Relaxed surfaces of N17Sc18Sn4 (P-3m1)

Miller indices refer to the conventional cell with roughly a = 3.2 Å, c = 57.7 Å. A slab's termination, or an adsorbate's site, needn't be the most stable one. Unless it was free, the lattice is the bulk crystal's, which may come from another functional.

A (0001) slab (17 N, 18 Sc and 4 Sn atoms), relaxed in r2SCAN+rVV10:
39
Lattice="3.1862 0 0 -1.5931 2.7594 0 0 0 69.7629" pbc="T T F"
Sn 0 0 7.686
Sn 0 0 10.556
Sc 0 1.84 12.994
N 1.593 0.92 14.106
Sc 0 0 15.53
N 0 1.84 16.733
Sc 1.593 0.92 18.091
N 0 0 19.337
Sc 0 1.84 20.665
N 1.593 0.92 21.931
Sc 0 0 23.245
N 0 1.84 24.522
Sc 1.593 0.92 25.829
N 0 0 27.112
Sc 0 1.84 28.415
N 1.593 0.92 29.702
Sc 0 0 31.001
N 0 1.84 32.292
Sc 1.593 0.92 33.588
N 0 0 34.881
Sc 0 1.84 36.175
N 1.593 0.92 37.471
Sc 0 0 38.761
N 0 1.84 40.061
Sc 1.593 0.92 41.348
N 0 0 42.65
Sc 0 1.84 43.934
N 1.593 0.92 45.241
Sc 0 0 46.518
N 0 1.84 47.832
Sc 1.593 0.92 49.098
N 0 0 50.426
Sc 0 1.84 51.672
N 1.593 0.92 53.029
Sc 0 0 54.233
N 0 1.84 55.657
Sc 1.593 0.92 56.769
Sn 0 0 59.207
Sn 0 0 62.077

A (01-16) slab (68 N, 72 Sc and 16 Sn atoms), relaxed in r2SCAN+rVV10 with the first 62 atoms held:
156
Lattice="3.1862 0 0 0 60.2801 0 0 0 25.3838" pbc="T T F"
N 1.593 3.715 10.828
Sc 1.593 10.429 10.823
N 1.593 17.193 10.804
Sc 1.593 43.834 10.847
N 1.593 50.539 10.845
Sc 1.593 57.268 10.836
Sn 1.593 30.114 10.94
N 1.593 37.028 10.878
N 0 11.943 11.347
Sc 0 5.206 11.358
Sc 0 18.605 11.357
Sc 0 38.643 11.373
N 0 45.305 11.383
Sc 0 52.042 11.372
N 0 58.764 11.365
Sn 1.593 27.134 11.791
N 1.593 6.709 11.886
Sc 1.593 13.415 11.883
N 1.593 20.22 11.853
N 1.593 40.056 11.926
Sc 1.593 46.82 11.907
N 1.593 53.534 11.903
Sc 1.593 60.26 11.895
N 0 1.478 12.423
Sc 0 8.197 12.417
N 0 14.943 12.403
Sc 0 21.562 12.426
Sc 0 41.613 12.438
N 0 48.302 12.441
Sc 0 55.034 12.431
Sn 1.593 24.206 12.627
Sn 0 33.8 12.757
N 1.593 9.704 12.943
Sc 1.593 16.394 12.946
Sc 1.593 2.972 12.953
Sc 1.593 36.445 12.958
N 1.593 43.063 12.98
Sc 1.593 49.809 12.967
N 1.593 56.528 12.961
N 0 4.473 13.481
Sc 0 11.187 13.476
N 0 17.951 13.458
N 0 37.786 13.531
Sc 0 44.592 13.5
N 0 51.297 13.498
Sc 0 58.026 13.489
Sn 0 30.872 13.593
Sc 1.593 5.964 14.012
N 1.593 12.701 14
Sc 1.593 19.363 14.011
Sc 1.593 39.401 14.026
N 1.593 46.063 14.037
Sc 1.593 52.8 14.025
N 1.593 59.522 14.019
Sn 0 27.892 14.444
Sc 0 0.738 14.548
N 0 7.467 14.539
Sc 0 14.173 14.537
N 0 20.978 14.506
N 0 40.814 14.579
Sc 0 47.577 14.561
N 0 54.292 14.556
Sn 0 32.328 7.298
Sc 1.593 34.978 7.622
Sc 1.593 1.72 7.821
Sc 1.593 15.162 7.792
Sc 1.593 48.551 7.833
N 1.593 8.491 7.899
N 1.593 41.843 7.942
N 1.593 55.331 7.909
N 0 2.923 8.146
Sc 0 9.66 8.165
N 0 16.451 8.175
N 0 36.194 8.199
Sc 0 43.037 8.195
N 0 49.752 8.169
Sc 0 56.51 8.184
Sn 0 29.473 8.273
Sc 1.593 4.582 8.798
N 1.593 11.316 8.814
Sc 1.593 17.936 8.793
Sc 1.593 37.899 8.782
Sc 1.593 51.414 8.813
N 1.593 58.153 8.823
N 1.593 44.679 8.859
Sn 0 26.323 9.204
N 0 5.824 9.286
Sc 0 12.548 9.257
N 0 19.422 9.258
N 0 39.121 9.316
Sc 0 45.947 9.31
N 0 52.653 9.3
Sc 0 59.399 9.309
Sc 1.593 7.489 9.645
N 1.593 14.279 9.631
Sc 1.593 40.876 9.645
N 1.593 0.801 9.654
Sc 1.593 20.761 9.727
N 1.593 47.617 9.671
Sc 1.593 54.328 9.656
Sn 0 23.421 9.884
Sn 1.593 33.016 9.97
Sc 0 15.656 10.349
Sc 0 35.666 10.294
Sc 0 2.25 10.371
N 0 8.982 10.36
N 0 42.322 10.403
Sc 0 49.084 10.383
N 0 55.81 10.368
N 1.593 2.197 15.015
Sc 1.593 8.922 15.001
N 1.593 15.685 14.981
Sc 1.593 42.35 15.035
N 1.593 49.024 15.024
Sc 1.593 55.757 15.013
Sc 1.593 22.341 15.09
Sn 0 24.991 15.414
Sn 1.593 34.585 15.5
Sc 0 3.679 15.727
N 0 10.389 15.713
Sc 0 17.13 15.739
Sc 0 37.246 15.657
Sc 0 50.517 15.739
N 0 57.206 15.73
N 0 43.728 15.753
N 1.593 5.354 16.084
Sc 1.593 12.059 16.074
N 1.593 18.886 16.068
N 1.593 38.584 16.125
Sc 1.593 45.458 16.126
N 1.593 52.183 16.098
Sc 1.593 58.888 16.075
Sn 1.593 31.684 16.18
N 0 13.328 16.525
Sc 0 6.592 16.571
Sc 0 20.107 16.601
Sc 0 40.071 16.591
N 0 46.69 16.57
Sc 0 53.424 16.586
N 0 60.133 16.561
Sn 1.593 28.533 17.111
Sc 1.593 1.496 17.2
N 1.593 8.255 17.214
Sc 1.593 14.969 17.189
N 1.593 21.812 17.184
N 1.593 41.556 17.209
Sc 1.593 48.346 17.219
N 1.593 55.083 17.237
N 0 16.164 17.442
N 0 2.676 17.475
N 0 49.515 17.485
Sc 0 9.455 17.551
Sc 0 42.845 17.592
Sc 0 56.287 17.563
Sc 0 23.028 17.762
Sn 1.593 25.679 18.086

A (01-15) slab (68 N, 72 Sc and 16 Sn atoms), relaxed in r2SCAN+rVV10 with the first 61 atoms held:
156
Lattice="3.1862 0 0 -1.5931 59.5813 0 0 0 25.3745" pbc="T T F"
Sc 1.593 1.471 10.739
N 0 13.446 10.725
Sc 0 37.213 10.741
N 1.593 49.082 10.752
N 1.593 8.194 11.03
Sc 0 20.101 11.032
Sc 1.593 55.807 11.042
Sn 1.593 31.618 11.127
N 0 43.824 11.058
N 0 2.944 11.334
Sc 1.593 14.893 11.327
Sc 0 50.564 11.345
N 1.593 38.528 11.374
Sc 0 9.657 11.627
N 1.593 21.693 11.599
Sc 1.593 45.328 11.646
N 0 57.276 11.638
Sn 1.593 28.603 11.845
Sc 1.593 4.413 11.93
N 0 16.396 11.914
Sc 0 40.119 11.94
N 1.593 52.027 11.942
N 1.593 11.139 12.22
Sc 0 23.007 12.231
N 0 46.774 12.247
Sc 1.593 58.749 12.233
N 0 5.888 12.524
Sc 1.593 17.822 12.52
Sc 0 53.505 12.536
Sn 1.593 25.64 12.55
N 1.593 41.505 12.556
N 1.593 0.639 12.828
Sc 0 12.596 12.819
Sc 1.593 48.263 12.838
Sc 1.593 7.355 13.121
N 0 19.354 13.101
Sn 0 35.219 13.107
Sc 0 43.038 13.137
N 1.593 54.971 13.132
Sc 0 2.11 13.424
N 1.593 14.085 13.41
Sc 1.593 37.852 13.425
N 0 49.721 13.437
N 0 8.833 13.715
Sc 1.593 20.74 13.717
N 1.593 44.463 13.743
Sc 0 56.446 13.727
Sn 0 32.256 13.812
N 1.593 3.583 14.019
Sc 0 15.532 14.011
Sc 1.593 51.203 14.029
N 0 39.167 14.058
Sc 1.593 10.296 14.312
N 0 22.332 14.283
Sc 0 45.967 14.33
N 1.593 57.915 14.323
Sn 0 29.242 14.529
Sc 0 5.052 14.614
N 1.593 17.035 14.599
Sc 1.593 40.758 14.625
N 0 52.666 14.627
Sc 0 11.584 7.597
Sn 0 34.009 7.593
Sc 1.593 47.216 7.627
N 0 59.272 7.723
Sc 1.593 6.285 7.935
Sc 0 41.865 7.922
N 1.593 12.757 8.032
N 0 18.332 8.029
Sc 1.593 36.621 8.015
N 1.593 53.98 8.008
Sc 0 0.82 8.063
N 0 48.387 8.057
Sc 1.593 19.476 8.312
N 0 7.522 8.373
Sn 0 31.111 8.422
N 1.593 43.129 8.43
Sc 0 55.223 8.392
Sc 0 14.397 8.733
N 0 37.831 8.69
N 1.593 2.443 8.777
Sc 1.593 50.044 8.755
N 0 21.176 9.027
Sc 1.593 9.005 9.051
Sc 0 44.617 9.067
N 1.593 56.636 9.092
Sn 0 27.954 9.214
Sc 0 3.646 9.288
N 1.593 15.613 9.28
Sc 1.593 39.369 9.264
N 0 51.247 9.301
N 0 10.486 9.398
N 1.593 46.12 9.426
Sc 0 58.115 9.431
Sc 1.593 22.332 9.478
N 1.593 5.342 9.737
Sc 0 17.254 9.701
Sn 0 25.069 9.839
N 0 40.863 9.791
Sc 1.593 52.919 9.752
N 0 0.056 10.243
Sc 1.593 12.018 10.22
Sc 0 47.667 10.239
Sn 1.593 34.553 10.284
Sc 0 6.689 10.526
N 1.593 18.743 10.506
Sc 1.593 42.341 10.529
N 0 54.318 10.516
N 0 11.795 14.837
Sc 0 59.418 14.827
Sc 1.593 23.738 14.886
N 1.593 47.436 14.857
N 1.593 6.469 15.109
Sc 0 18.449 15.135
N 0 42.088 15.126
Sc 1.593 54.079 15.133
Sn 0 26.343 15.386
N 0 1.183 15.615
Sc 1.593 13.188 15.609
Sc 0 48.838 15.622
Sn 1.593 35.779 15.822
Sc 0 7.993 15.924
N 1.593 20.009 15.885
Sc 1.593 43.666 15.956
N 0 55.628 15.957
Sc 1.593 2.879 16.065
N 0 14.877 16.055
N 1.593 50.507 16.075
Sc 0 38.522 16.176
N 1.593 9.471 16.259
Sc 0 21.519 16.331
N 0 45.111 16.277
Sc 1.593 57.101 16.299
Sn 1.593 32.9 16.441
N 0 4.082 16.577
Sc 1.593 16.082 16.603
N 1.593 39.668 16.626
Sc 0 51.702 16.625
N 1.593 23.049 16.938
Sc 0 10.888 16.964
Sc 1.593 46.544 16.988
N 0 58.587 16.982
Sn 1.593 29.752 17.237
Sc 1.593 5.705 17.29
N 1.593 12.131 17.344
N 0 17.752 17.286
Sc 0 41.378 17.326
N 1.593 53.359 17.324
Sc 0 0.239 17.419
N 0 47.779 17.36
N 0 6.835 17.63
Sc 0 24.246 17.624
N 1.593 42.483 17.648
Sc 1.593 18.941 17.719
Sc 0 54.525 17.757
Sn 1.593 26.856 18.082

A (01-15) slab (68 N, 72 Sc and 16 Sn atoms), relaxed in r2SCAN+rVV10 with the first 57 atoms held:
156
Lattice="3.1862 0 0 -1.5931 59.5813 0 0 0 25.6359" pbc="T T F"
Sc 1.593 4.799 11.022
N 0 16.798 11.002
Sn 0 32.663 11.008
Sc 0 40.482 11.038
N 1.593 52.415 11.034
N 1.593 11.529 11.311
Sc 1.593 35.296 11.327
N 0 47.165 11.338
Sc 1.593 59.135 11.325
N 0 6.277 11.616
Sc 1.593 18.185 11.618
N 1.593 41.907 11.644
Sc 0 53.89 11.628
Sn 0 29.701 11.713
N 1.593 1.027 11.92
Sc 0 12.976 11.912
Sc 1.593 48.647 11.931
N 0 36.611 11.959
Sc 1.593 7.74 12.213
N 0 19.776 12.185
Sc 0 43.411 12.232
N 1.593 55.359 12.224
Sn 0 26.686 12.431
Sc 0 2.496 12.516
N 1.593 14.479 12.5
Sc 1.593 38.202 12.526
N 0 50.11 12.528
N 0 9.222 12.806
Sc 1.593 21.09 12.817
N 1.593 44.857 12.833
Sc 0 56.832 12.819
N 1.593 3.971 13.11
Sc 0 15.905 13.106
Sn 0 23.723 13.136
N 0 39.589 13.141
Sc 1.593 51.588 13.122
Sc 1.593 10.679 13.404
Sc 0 46.346 13.424
N 1.593 58.303 13.414
Sc 0 5.438 13.706
N 1.593 17.437 13.687
Sn 1.593 33.302 13.692
Sc 1.593 41.121 13.722
N 0 53.054 13.718
Sc 1.593 0.193 14.009
N 0 12.168 13.995
Sc 0 35.935 14.011
N 1.593 47.804 14.022
N 1.593 6.916 14.3
Sc 0 18.824 14.302
N 0 42.546 14.328
Sc 1.593 54.529 14.312
Sn 1.593 30.34 14.397
N 0 1.666 14.604
Sc 1.593 13.615 14.597
N 1.593 37.25 14.644
Sc 0 49.286 14.615
Sc 0 55.792 7.576
N 1.593 43.875 7.706
Sc 0 14.854 7.873
Sc 1.593 50.485 7.941
N 1.593 2.975 8.013
Sn 0 23.932 7.997
N 0 38.537 8.022
Sc 0 45.012 8.029
N 1.593 56.958 7.998
Sc 1.593 9.612 8.214
Sn 1.593 32.095 8.242
Sc 0 4.138 8.33
Sc 1.593 39.797 8.349
N 1.593 16.143 8.363
N 0 51.719 8.371
Sc 0 34.724 8.582
N 0 10.851 8.659
Sc 0 58.616 8.717
N 1.593 46.633 8.766
Sc 0 17.597 9.019
N 1.593 5.76 9.053
Sn 1.593 29.234 9.053
N 0 41.235 9.097
Sc 1.593 53.214 9.051
N 0 0.237 9.278
Sc 1.593 12.333 9.305
N 1.593 35.773 9.311
Sc 0 47.836 9.308
Sc 1.593 42.701 9.394
N 0 54.677 9.375
N 1.593 19.069 9.549
Sc 0 6.969 9.567
Sn 1.593 26.171 9.623
Sc 1.593 1.913 9.711
N 0 13.833 9.7
Sc 0 37.592 9.724
N 1.593 49.55 9.745
N 1.593 8.668 10.016
Sc 0 20.383 10.065
N 0 44.241 10.231
Sc 1.593 56.234 10.201
N 0 3.358 10.491
Sc 1.593 15.299 10.492
Sn 1.593 23.003 10.455
N 1.593 38.905 10.534
Sc 0 50.907 10.529
Sc 1.593 45.608 10.689
N 0 57.605 10.659
Sc 0 10.019 10.803
Sc 1.593 44.059 14.838
N 0 56.014 14.835
Sc 0 8.463 14.949
N 1.593 20.47 14.879
Sc 1.593 3.11 15.128
N 0 15.16 15.108
N 1.593 50.696 15.113
Sc 0 38.799 15.171
Sn 1.593 27.3 15.25
N 1.593 9.832 15.409
Sc 0 21.791 15.509
N 0 45.409 15.621
Sc 1.593 57.42 15.603
N 0 4.53 15.905
Sc 1.593 16.515 15.909
N 1.593 40.245 15.92
Sc 0 52.217 15.924
N 0 59.076 16.048
Sc 1.593 47.104 16.064
Sc 0 11.363 16.238
Sn 1.593 24.389 16.162
Sc 1.593 6.211 16.312
N 0 18.276 16.331
Sc 0 41.744 16.341
N 1.593 53.697 16.264
N 1.593 12.829 16.538
Sn 0 33.967 16.485
Sc 0 0.71 16.596
N 0 48.308 16.579
Sc 1.593 36.553 16.716
N 0 7.428 16.876
Sc 1.593 19.446 16.917
Sn 0 31.014 16.952
N 1.593 43.229 16.984
Sc 0 55.108 16.961
N 1.593 2.345 17.316
Sc 0 14.265 17.266
N 0 37.923 17.276
Sc 1.593 49.93 17.293
N 1.593 56.348 17.346
Sc 0 44.466 17.425
Sc 1.593 9.042 17.601
N 1.593 15.511 17.613
N 0 21.131 17.61
N 0 51.059 17.632
Sc 0 3.534 17.693
Sn 0 28.129 17.785
Sc 1.593 39.303 17.782
N 0 10.185 17.931
Sc 1.593 22.258 18.205
